Relaxed surfaces of Bi2Fe4O9 (Pbam)

Miller indices refer to the conventional cell with roughly a = 7.9 Å, b = 8.4 Å, c = 6.0 Å. A slab's termination, or an adsorbate's site, needn't be the most stable one. Unless it was free, the lattice is the bulk crystal's, which may come from another functional.

A (001) slab (16 Bi, 32 Fe and 72 O atoms), relaxed in r2SCAN+U with the first 48 atoms held:
120
Lattice="8.4619 0 0 0 16.0725 0 0 0 25.0784" pbc="T T F"
O 7.327 0.622 5.91
O 3.098 3.395 5.912
O 7.325 8.66 5.912
O 3.096 11.431 5.911
O 5.134 5.57 6.116
O 0.894 6.482 6.117
O 5.126 13.612 6.117
O 0.897 14.515 6.116
Fe 1.532 4.78 6.165
Fe 5.766 7.274 6.166
Fe 1.537 12.814 6.164
Fe 5.768 15.313 6.164
O 4.398 0.451 6.297
O 0.165 3.567 6.291
O 4.395 8.484 6.301
O 0.166 11.603 6.295
Fe 3.07 1.63 6.353
Fe 7.301 2.386 6.356
Fe 3.071 9.666 6.355
Fe 7.3 10.424 6.353
Fe 4.375 4.307 7.243
Fe 0.144 7.748 7.247
Fe 4.377 12.345 7.246
Fe 0.147 15.782 7.245
O 1.636 1.083 7.411
O 5.867 2.933 7.411
O 1.636 9.121 7.411
O 5.867 10.97 7.41
O 2.543 5.01 7.729
O 6.775 7.047 7.733
O 2.545 13.045 7.731
O 6.777 15.08 7.731
O 7.876 1.216 9.049
Bi 5.718 1.436 9.049
Bi 1.487 2.582 9.049
O 3.645 2.802 9.049
O 4.816 5.217 9.049
Bi 6.979 5.468 9.049
Bi 2.748 6.587 9.049
O 0.585 6.837 9.049
O 7.876 9.252 9.049
Bi 5.718 9.473 9.049
Bi 1.487 10.618 9.049
O 3.645 10.838 9.049
O 4.816 13.254 9.049
Bi 6.979 13.504 9.049
Bi 2.748 14.623 9.049
O 0.585 14.873 9.049
O 1.759 1.029 10.481
O 5.99 2.989 10.481
O 2.48 5.09 10.513
O 6.712 6.963 10.514
O 1.759 9.065 10.481
O 5.99 11.025 10.481
O 2.481 13.127 10.513
O 6.712 15 10.513
Fe 8.459 0.018 10.551
Fe 4.229 4.001 10.551
Fe 8.46 8.054 10.552
Fe 4.228 12.037 10.552
O 7.651 1.074 12.015
O 3.42 2.945 12.015
O 5.017 5.095 12.015
O 0.786 6.96 12.016
O 7.651 9.11 12.015
O 3.42 10.981 12.015
O 5.017 13.131 12.015
O 0.786 14.996 12.015
O 4.242 0.014 12.078
Fe 2.838 1.182 12.071
Fe 7.068 2.836 12.071
O 0.012 4.004 12.078
Fe 1.393 5.206 12.093
Fe 5.624 6.848 12.093
O 4.243 8.051 12.078
Fe 2.838 9.218 12.071
Fe 7.069 10.872 12.071
O 0.012 12.04 12.079
Fe 1.393 13.242 12.093
Fe 5.624 14.885 12.093
Fe 0.005 0.003 13.429
Fe 4.236 4.015 13.429
Fe 0.005 8.039 13.429
Fe 4.236 12.051 13.429
O 1.692 1.075 13.604
O 5.923 2.943 13.604
O 2.527 5.106 13.644
O 6.758 6.948 13.645
O 1.692 9.111 13.604
O 5.923 10.979 13.604
O 2.527 13.143 13.645
O 6.758 14.984 13.644
O 7.803 1.246 14.993
O 3.572 2.772 14.993
O 4.877 5.242 15.027
O 0.646 6.812 15.027
O 7.803 9.282 14.993
O 3.572 10.809 14.993
O 4.877 13.279 15.027
O 0.646 14.849 15.027
Bi 5.629 1.48 15.147
Bi 1.398 2.538 15.147
Bi 5.629 9.516 15.147
Bi 1.398 10.574 15.147
Bi 7.051 5.527 15.2
Bi 2.82 6.527 15.2
Bi 7.051 13.563 15.2
Bi 2.82 14.564 15.2
Fe 8.454 0.029 16.37
Fe 4.223 3.989 16.37
Fe 8.454 8.065 16.37
Fe 4.223 12.026 16.37
O 1.503 1.071 16.645
O 5.734 2.947 16.645
O 1.503 9.108 16.645
O 5.734 10.983 16.645
O 2.701 5.018 16.656
O 6.932 7.037 16.656
O 2.701 13.054 16.655
O 6.932 15.073 16.656

A (001) slab with CO added as an adsorbate (16 Bi, 1 C, 32 Fe and 73 O atoms), relaxed in r2SCAN+U with the first 48 atoms held:
122
Lattice="8.4619 0 0 0 16.0725 0 0 0 25.0784" pbc="T T F"
O 7.327 0.622 5.91
O 3.098 3.395 5.912
O 7.325 8.66 5.912
O 3.096 11.431 5.911
O 5.134 5.57 6.116
O 0.894 6.482 6.117
O 5.126 13.612 6.117
O 0.897 14.515 6.116
Fe 1.532 4.78 6.165
Fe 5.766 7.274 6.166
Fe 1.537 12.814 6.164
Fe 5.768 15.313 6.164
O 4.398 0.451 6.297
O 0.165 3.567 6.291
O 4.395 8.484 6.301
O 0.166 11.603 6.295
Fe 3.07 1.63 6.353
Fe 7.301 2.386 6.356
Fe 3.071 9.666 6.355
Fe 7.3 10.424 6.353
Fe 4.375 4.307 7.243
Fe 0.144 7.748 7.247
Fe 4.377 12.345 7.246
Fe 0.147 15.782 7.245
O 1.636 1.083 7.411
O 5.867 2.933 7.411
O 1.636 9.121 7.411
O 5.867 10.97 7.41
O 2.543 5.01 7.729
O 6.775 7.047 7.733
O 2.545 13.045 7.731
O 6.777 15.08 7.731
O 7.876 1.216 9.049
Bi 5.718 1.436 9.049
Bi 1.487 2.582 9.049
O 3.645 2.802 9.049
O 4.816 5.217 9.049
Bi 6.979 5.468 9.049
Bi 2.748 6.587 9.049
O 0.585 6.837 9.049
O 7.876 9.252 9.049
Bi 5.718 9.473 9.049
Bi 1.487 10.618 9.049
O 3.645 10.838 9.049
O 4.816 13.254 9.049
Bi 6.979 13.504 9.049
Bi 2.748 14.623 9.049
O 0.585 14.873 9.049
O 1.758 1.03 10.483
O 5.986 2.989 10.481
O 2.479 5.091 10.512
O 6.712 6.965 10.511
O 1.759 9.061 10.477
O 5.993 11.027 10.479
Fe 4.23 12.038 10.549
O 2.483 13.128 10.513
O 6.711 15.002 10.511
Fe 8.459 0.018 10.551
Fe 4.225 4.001 10.552
Fe 8.459 8.052 10.557
O 7.648 1.069 12.017
O 3.413 2.95 12.016
O 5.007 5.099 12.015
O 0.779 6.951 12.021
O 7.657 9.107 12.021
O 3.422 10.984 12.012
O 5.018 13.138 12.013
O 0.785 14.994 12.017
O 4.247 0.023 12.076
Fe 2.836 1.186 12.076
Fe 7.063 2.833 12.071
O 0.008 3.997 12.06
Fe 1.39 5.198 12.094
Fe 5.622 6.849 12.088
O 4.252 8.062 12.064
Fe 2.839 9.22 12.063
Fe 7.079 10.872 12.065
O 0.025 12.037 12.071
Fe 1.402 13.244 12.096
Fe 5.626 14.891 12.092
Fe 0.006 0.001 13.431
Fe 4.224 4.027 13.433
Fe 0.005 8.025 13.441
Fe 4.245 12.053 13.423
O 1.689 1.075 13.609
O 5.912 2.94 13.599
O 6.75 6.951 13.638
O 1.69 9.098 13.59
O 5.935 10.986 13.598
O 2.537 13.143 13.647
O 6.757 14.978 13.648
O 2.503 5.103 13.655
O 7.796 1.235 14.99
O 3.565 2.77 14.994
O 4.867 5.237 15.017
O 7.79 9.28 14.998
O 3.582 10.793 14.957
O 0.651 14.839 15.032
Bi 5.616 1.484 15.143
O 0.619 6.826 15.066
Bi 5.609 9.474 15.09
Bi 1.408 10.567 15.124
O 4.885 13.251 15.051
Bi 1.393 2.54 15.154
Bi 7.047 5.519 15.193
Bi 2.779 6.533 15.222
Bi 7.058 13.559 15.201
Bi 2.821 14.527 15.234
Fe 8.449 0.024 16.37
Fe 4.22 3.998 16.365
Fe 8.401 8.115 16.423
Fe 4.228 11.971 16.367
O 5.731 2.95 16.638
O 6.881 7.009 16.639
O 1.541 9.094 16.598
O 1.492 1.071 16.653
O 2.692 5.014 16.672
O 5.706 10.881 16.655
O 2.696 12.991 16.662
O 6.94 15.052 16.67
C 7.53 9.196 18.416
O 7.185 9.553 19.423

A (001) slab with H2O added as an adsorbate (16 Bi, 32 Fe, 2 H and 73 O atoms), relaxed in r2SCAN+U with the first 48 atoms held:
123
Lattice="8.4619 0 0 0 16.0725 0 0 0 25.0784" pbc="T T F"
O 7.327 0.622 5.91
O 3.098 3.395 5.912
O 7.325 8.66 5.912
O 3.096 11.431 5.911
O 5.134 5.57 6.116
O 0.894 6.482 6.117
O 5.126 13.612 6.117
O 0.897 14.515 6.116
Fe 1.532 4.78 6.165
Fe 5.766 7.274 6.166
Fe 1.537 12.814 6.164
Fe 5.768 15.313 6.164
O 4.398 0.451 6.297
O 0.165 3.567 6.291
O 4.395 8.484 6.301
O 0.166 11.603 6.295
Fe 3.07 1.63 6.353
Fe 7.301 2.386 6.356
Fe 3.071 9.666 6.355
Fe 7.3 10.424 6.353
Fe 4.375 4.307 7.243
Fe 0.144 7.748 7.247
Fe 4.377 12.345 7.246
Fe 0.147 15.782 7.245
O 1.636 1.083 7.411
O 5.867 2.933 7.411
O 1.636 9.121 7.411
O 5.867 10.97 7.41
O 2.543 5.01 7.729
O 6.775 7.047 7.733
O 2.545 13.045 7.731
O 6.777 15.08 7.731
O 7.876 1.216 9.049
Bi 5.718 1.436 9.049
Bi 1.487 2.582 9.049
O 3.645 2.802 9.049
O 4.816 5.217 9.049
Bi 6.979 5.468 9.049
Bi 2.748 6.587 9.049
O 0.585 6.837 9.049
O 7.876 9.252 9.049
Bi 5.718 9.473 9.049
Bi 1.487 10.618 9.049
O 3.645 10.838 9.049
O 4.816 13.254 9.049
Bi 6.979 13.504 9.049
Bi 2.748 14.623 9.049
O 0.585 14.873 9.049
O 1.757 1.028 10.481
O 5.984 2.984 10.484
Fe 4.224 3.997 10.546
O 2.473 5.082 10.508
O 6.709 6.972 10.507
O 1.76 9.063 10.475
O 5.993 11.024 10.478
O 2.49 13.129 10.515
O 6.712 15 10.518
Fe 8.457 0.017 10.552
Fe 8.459 8.058 10.559
Fe 4.235 12.038 10.554
O 7.653 1.076 12.021
O 3.421 2.93 12.013
O 5.021 5.085 12.007
O 0.777 6.965 12.021
O 7.67 9.13 12.021
O 3.445 10.972 12.015
O 0.02 12.056 12.036
O 5.033 13.118 12.023
O 0.794 15.005 12.022
Fe 2.834 1.169 12.071
Fe 7.051 2.83 12.08
O 8.449 4.007 12.085
Fe 1.37 5.208 12.077
Fe 5.618 6.845 12.078
O 4.211 8.013 12.092
Fe 2.839 9.221 12.06
Fe 7.077 10.889 12.068
Fe 1.406 13.249 12.094
Fe 5.626 14.876 12.103
O 4.235 16.071 12.089
Fe 4.217 4.014 13.414
Fe 0.001 8.064 13.449
Fe 4.258 12.022 13.443
Fe 8.457 16.07 13.433
O 1.69 1.086 13.614
O 5.899 2.939 13.616
O 2.517 5.102 13.617
O 6.748 6.988 13.621
O 1.707 9.106 13.593
O 5.97 10.979 13.629
O 2.541 13.134 13.64
O 6.759 14.988 13.655
O 7.788 1.262 15.009
O 4.863 5.285 14.956
Bi 2.864 6.661 15.022
O 0.682 6.795 14.979
O 3.602 10.81 14.991
O 4.889 13.282 15.028
O 0.655 14.865 15.027
Bi 1.371 2.544 15.133
O 3.549 2.844 15.054
Bi 7.04 5.541 15.139
O 7.872 9.237 15.078
Bi 5.622 1.556 15.218
Bi 5.725 9.518 15.207
Bi 1.412 10.542 15.17
Bi 7.053 13.565 15.216
Bi 2.837 14.553 15.191
Fe 8.46 0.031 16.373
Fe 4.212 4.122 16.358
Fe 4.233 12.019 16.371
Fe 0.129 7.91 16.486
O 6.914 7.018 16.602
O 1.637 9.045 16.584
O 1.485 1.108 16.658
O 5.737 3.097 16.654
O 2.779 5.292 16.686
O 5.775 11.027 16.67
O 2.724 13.068 16.666
O 6.949 15.071 16.681
H 1.681 6.006 17.613
O 0.931 6.586 17.97
H 0.228 5.998 18.262

A (001) slab with H2O added as an adsorbate (16 Bi, 32 Fe, 2 H and 73 O atoms), relaxed in r2SCAN+U with the first 48 atoms held:
123
Lattice="8.4619 0 0 0 16.0725 0 0 0 25.0784" pbc="T T F"
O 7.327 0.622 5.91
O 3.098 3.395 5.912
O 7.325 8.66 5.912
O 3.096 11.431 5.911
O 5.134 5.57 6.116
O 0.894 6.482 6.117
O 5.126 13.612 6.117
O 0.897 14.515 6.116
Fe 1.532 4.78 6.165
Fe 5.766 7.274 6.166
Fe 1.537 12.814 6.164
Fe 5.768 15.313 6.164
O 4.398 0.451 6.297
O 0.165 3.567 6.291
O 4.395 8.484 6.301
O 0.166 11.603 6.295
Fe 3.07 1.63 6.353
Fe 7.301 2.386 6.356
Fe 3.071 9.666 6.355
Fe 7.3 10.424 6.353
Fe 4.375 4.307 7.243
Fe 0.144 7.748 7.247
Fe 4.377 12.345 7.246
Fe 0.147 15.782 7.245
O 1.636 1.083 7.411
O 5.867 2.933 7.411
O 1.636 9.121 7.411
O 5.867 10.97 7.41
O 2.543 5.01 7.729
O 6.775 7.047 7.733
O 2.545 13.045 7.731
O 6.777 15.08 7.731
O 7.876 1.216 9.049
Bi 5.718 1.436 9.049
Bi 1.487 2.582 9.049
O 3.645 2.802 9.049
O 4.816 5.217 9.049
Bi 6.979 5.468 9.049
Bi 2.748 6.587 9.049
O 0.585 6.837 9.049
O 7.876 9.252 9.049
Bi 5.718 9.473 9.049
Bi 1.487 10.618 9.049
O 3.645 10.838 9.049
O 4.816 13.254 9.049
Bi 6.979 13.504 9.049
Bi 2.748 14.623 9.049
O 0.585 14.873 9.049
O 1.737 1.014 10.463
O 5.997 2.993 10.48
Fe 4.233 4.009 10.536
O 2.468 5.069 10.485
O 6.705 6.977 10.485
Fe 8.459 8.059 10.549
O 1.757 9.063 10.483
O 5.981 11.029 10.495
O 6.728 14.962 10.542
Fe 4.223 12.037 10.571
O 2.499 13.16 10.551
Fe 8.453 16.067 10.557
O 4.278 0.052 11.818
O 7.663 1.051 12.023
Fe 2.888 1.2 11.955
O 3.402 2.965 11.993
O 4.987 5.12 11.984
O 0.752 6.906 11.962
O 4.29 8.096 12.035
O 7.662 9.1 12.032
O 3.39 10.989 12.023
O 0.047 12.037 11.994
Fe 7.065 2.817 12.077
O 0.053 3.928 12.146
Fe 1.391 5.179 12.068
Fe 5.631 6.855 12.06
Fe 2.836 9.206 12.081
Fe 7.099 10.877 12.068
O 4.954 13.13 12.097
Fe 5.581 14.87 12.076
O 0.764 14.969 12.062
Fe 1.426 13.223 12.155
Fe 4.23 4.049 13.409
Fe 0.052 7.989 13.417
Fe 8.407 16.028 13.446
Fe 4.221 11.973 13.482
O 1.788 1.054 13.601
O 5.896 2.995 13.566
O 2.519 5.122 13.618
O 6.763 6.882 13.603
O 1.752 8.944 13.61
O 5.973 10.999 13.613
O 6.619 15.03 13.7
O 2.479 13.057 13.797
H 2.455 0.518 14.208
O 3.645 10.579 14.846
O 7.852 1.367 14.871
O 3.535 2.8 14.95
Bi 5.67 9.263 14.907
O 4.834 5.238 15.033
O 0.603 6.692 15.003
O 7.831 9.151 14.965
Bi 5.597 1.477 15.128
Bi 1.363 2.791 15.098
Bi 7.008 5.433 15.143
O 0.519 14.934 15.076
Bi 2.747 6.528 15.218
O 3.395 16.028 15.186
Bi 1.488 10.455 15.296
O 4.702 13.133 15.397
Bi 6.861 13.759 15.378
Bi 2.574 13.987 15.707
H 2.945 0.456 15.902
Fe 8.43 0.246 16.318
Fe 4.18 3.979 16.365
Fe 8.397 7.944 16.363
Fe 4.277 11.493 16.466
O 1.439 1.361 16.639
O 2.561 4.897 16.571
O 6.872 6.919 16.613
O 1.531 8.85 16.65
O 5.756 10.436 16.639
O 5.669 2.942 16.661
O 6.818 15.415 16.674
O 2.546 11.911 16.882

A (001) slab with H2O added as an adsorbate (16 Bi, 32 Fe, 2 H and 73 O atoms), relaxed in r2SCAN+U with the first 40 atoms held:
123
Lattice="8.4619 0 0 0 16.0725 0 0 0 25.0784" pbc="T T F"
O 1.513 1.054 5.91
O 5.746 2.961 5.91
O 2.693 5.016 5.912
O 6.925 7.039 5.911
O 1.518 9.092 5.912
O 5.748 11.002 5.91
O 2.69 13.054 5.913
O 6.918 15.074 5.913
Fe 8.454 0.021 6.15
Fe 4.225 12.034 6.149
Fe 4.226 3.996 6.151
Fe 8.459 8.058 6.15
Bi 5.649 1.497 7.42
Bi 1.417 2.519 7.419
Bi 7.035 5.551 7.398
Bi 2.804 6.506 7.399
Bi 5.649 9.536 7.418
Bi 1.418 10.558 7.42
Bi 7.033 13.585 7.399
Bi 2.803 14.542 7.399
O 7.824 1.247 7.537
O 3.594 2.771 7.537
O 4.859 5.245 7.517
O 0.628 6.809 7.517
O 7.825 9.283 7.536
O 3.595 10.808 7.536
O 4.858 13.282 7.517
O 0.627 14.846 7.516
O 2.481 5.063 8.942
O 6.712 6.991 8.942
O 2.481 13.099 8.942
O 6.712 15.028 8.942
O 1.739 1.051 8.96
O 5.97 2.967 8.96
O 1.739 9.087 8.96
O 5.97 11.004 8.96
Fe 0.01 0.006 9.058
Fe 4.241 4.012 9.058
Fe 0.01 8.042 9.058
Fe 4.241 12.048 9.058
Fe 2.846 1.208 10.514
Fe 7.069 2.792 10.519
O 3.436 2.973 10.547
O 4.995 5.147 10.489
Fe 1.401 5.153 10.512
O 0.768 6.902 10.484
Fe 5.627 6.902 10.518
O 7.661 9.067 10.54
Fe 2.826 9.254 10.532
Fe 7.079 10.84 10.513
O 3.45 10.986 10.485
O 0.023 12 10.494
Fe 1.399 13.191 10.5
O 5 13.152 10.488
O 0.765 14.945 10.482
Fe 5.618 14.894 10.511
O 4.253 0.047 10.585
O 7.678 1.043 10.553
O 0.017 3.961 10.61
O 4.217 8.059 10.619
Fe 0.034 7.96 11.933
O 1.686 1.004 12.019
O 5.913 3.02 12.022
Fe 4.265 4.098 11.96
O 1.656 9.057 12.037
Fe 4.263 12.033 11.99
O 2.54 13.128 12.016
Fe 0.042 15.963 11.961
O 2.534 5.102 12.052
O 6.766 6.95 12.06
O 6.018 11.064 12.058
O 6.762 14.983 12.052
Bi 1.324 2.573 13.427
Bi 7.09 5.307 13.376
Bi 2.854 6.744 13.385
O 3.652 10.675 13.36
Bi 7.057 13.336 13.386
Bi 2.866 14.671 13.422
Bi 5.557 1.425 13.458
O 4.937 5.168 13.509
O 0.699 6.873 13.482
Bi 5.488 9.487 13.545
O 4.924 13.215 13.511
O 0.707 14.93 13.51
Bi 1.495 10.573 13.603
O 7.759 1.514 13.779
O 3.535 2.536 13.773
O 7.845 9.387 14.019
O 2.723 5.255 14.824
O 2.668 13.086 14.755
O 6.977 14.808 14.848
O 7.001 6.728 14.887
O 1.562 1.106 15.112
O 5.826 2.959 15.107
O 1.787 8.984 15.06
O 5.852 11.044 15.08
Fe 0.166 7.769 15.251
Fe 4.491 4.452 15.41
Fe 4.445 12.399 15.422
Fe 0.252 15.626 15.421
O 4.501 0.432 15.584
Fe 3.248 1.771 15.635
O 4.583 8.543 15.613
Fe 7.498 2.247 15.657
O 0.237 3.66 15.672
Fe 7.441 10.294 15.758
O 0.294 11.542 15.84
Fe 1.649 4.681 16.243
Fe 5.82 15.351 16.231
Fe 5.857 7.338 16.278
Fe 1.641 12.706 16.303
Fe 3.118 9.456 16.373
O 7.346 0.598 16.514
O 3.106 3.415 16.531
O 3.136 11.331 16.525
O 5.07 13.723 16.52
O 1.024 14.399 16.525
O 5.122 5.706 16.562
O 1.025 6.489 16.615
O 7.365 8.614 16.603
H 1.6 7.076 17.171
O 2.576 8.402 17.82
H 2.134 8.807 18.568

A (001) slab with H2O added as an adsorbate (16 Bi, 32 Fe, 2 H and 73 O atoms), relaxed in r2SCAN+U with the first 40 atoms held:
123
Lattice="8.4619 0 0 0 16.0725 0 0 0 25.0784" pbc="T T F"
O 1.513 1.054 5.91
O 5.746 2.961 5.91
O 2.693 5.016 5.912
O 6.925 7.039 5.911
O 1.518 9.092 5.912
O 5.748 11.002 5.91
O 2.69 13.054 5.913
O 6.918 15.074 5.913
Fe 8.454 0.021 6.15
Fe 4.225 12.034 6.149
Fe 4.226 3.996 6.151
Fe 8.459 8.058 6.15
Bi 5.649 1.497 7.42
Bi 1.417 2.519 7.419
Bi 7.035 5.551 7.398
Bi 2.804 6.506 7.399
Bi 5.649 9.536 7.418
Bi 1.418 10.558 7.42
Bi 7.033 13.585 7.399
Bi 2.803 14.542 7.399
O 7.824 1.247 7.537
O 3.594 2.771 7.537
O 4.859 5.245 7.517
O 0.628 6.809 7.517
O 7.825 9.283 7.536
O 3.595 10.808 7.536
O 4.858 13.282 7.517
O 0.627 14.846 7.516
O 2.481 5.063 8.942
O 6.712 6.991 8.942
O 2.481 13.099 8.942
O 6.712 15.028 8.942
O 1.739 1.051 8.96
O 5.97 2.967 8.96
O 1.739 9.087 8.96
O 5.97 11.004 8.96
Fe 0.01 0.006 9.058
Fe 4.241 4.012 9.058
Fe 0.01 8.042 9.058
Fe 4.241 12.048 9.058
Fe 2.847 1.208 10.513
Fe 7.069 2.792 10.519
O 3.436 2.973 10.547
O 4.995 5.148 10.489
Fe 1.402 5.153 10.512
O 0.768 6.901 10.483
Fe 5.627 6.902 10.518
O 7.662 9.067 10.54
Fe 2.826 9.254 10.532
Fe 7.079 10.84 10.513
O 3.451 10.986 10.485
O 0.023 12 10.491
Fe 1.399 13.192 10.5
O 5 13.152 10.488
O 0.765 14.945 10.482
Fe 5.618 14.894 10.511
O 4.253 0.047 10.584
O 7.678 1.044 10.553
O 0.016 3.961 10.611
O 4.217 8.059 10.62
Fe 0.034 7.96 11.932
O 1.686 1.003 12.018
O 5.913 3.02 12.021
Fe 4.265 4.099 11.959
O 1.656 9.056 12.037
Fe 4.263 12.033 11.99
O 2.54 13.127 12.015
Fe 0.041 15.963 11.961
O 2.534 5.102 12.052
O 6.766 6.95 12.06
O 6.019 11.067 12.058
O 6.762 14.982 12.051
Bi 1.324 2.572 13.425
Bi 7.089 5.307 13.375
Bi 2.854 6.746 13.384
O 3.653 10.674 13.359
Bi 7.057 13.335 13.385
Bi 2.866 14.67 13.421
Bi 5.557 1.426 13.457
O 4.937 5.168 13.509
O 0.699 6.874 13.482
Bi 5.489 9.487 13.545
O 4.924 13.215 13.511
O 0.707 14.93 13.51
Bi 1.496 10.572 13.604
O 7.759 1.514 13.777
O 3.535 2.537 13.772
O 7.846 9.388 14.02
O 2.724 5.258 14.825
O 2.668 13.086 14.754
O 6.977 14.808 14.847
O 7.001 6.728 14.886
O 1.562 1.106 15.111
O 5.827 2.959 15.105
O 1.787 8.983 15.061
O 5.853 11.045 15.08
Fe 0.165 7.769 15.25
Fe 4.491 4.453 15.41
Fe 4.446 12.399 15.422
Fe 0.252 15.625 15.42
O 4.501 0.432 15.584
Fe 3.247 1.771 15.634
O 4.583 8.543 15.607
Fe 7.499 2.247 15.655
O 0.237 3.66 15.67
Fe 7.442 10.295 15.758
O 0.294 11.542 15.839
Fe 1.649 4.68 16.242
Fe 5.82 15.352 16.23
Fe 5.856 7.339 16.276
Fe 1.642 12.706 16.302
Fe 3.12 9.457 16.372
O 7.347 0.599 16.513
O 3.106 3.415 16.53
O 3.137 11.331 16.524
O 5.07 13.723 16.52
O 1.025 14.399 16.524
O 5.122 5.706 16.561
O 1.021 6.488 16.615
O 7.362 8.614 16.601
H 1.589 7.072 17.178
O 2.584 8.408 17.824
H 2.216 8.825 18.607
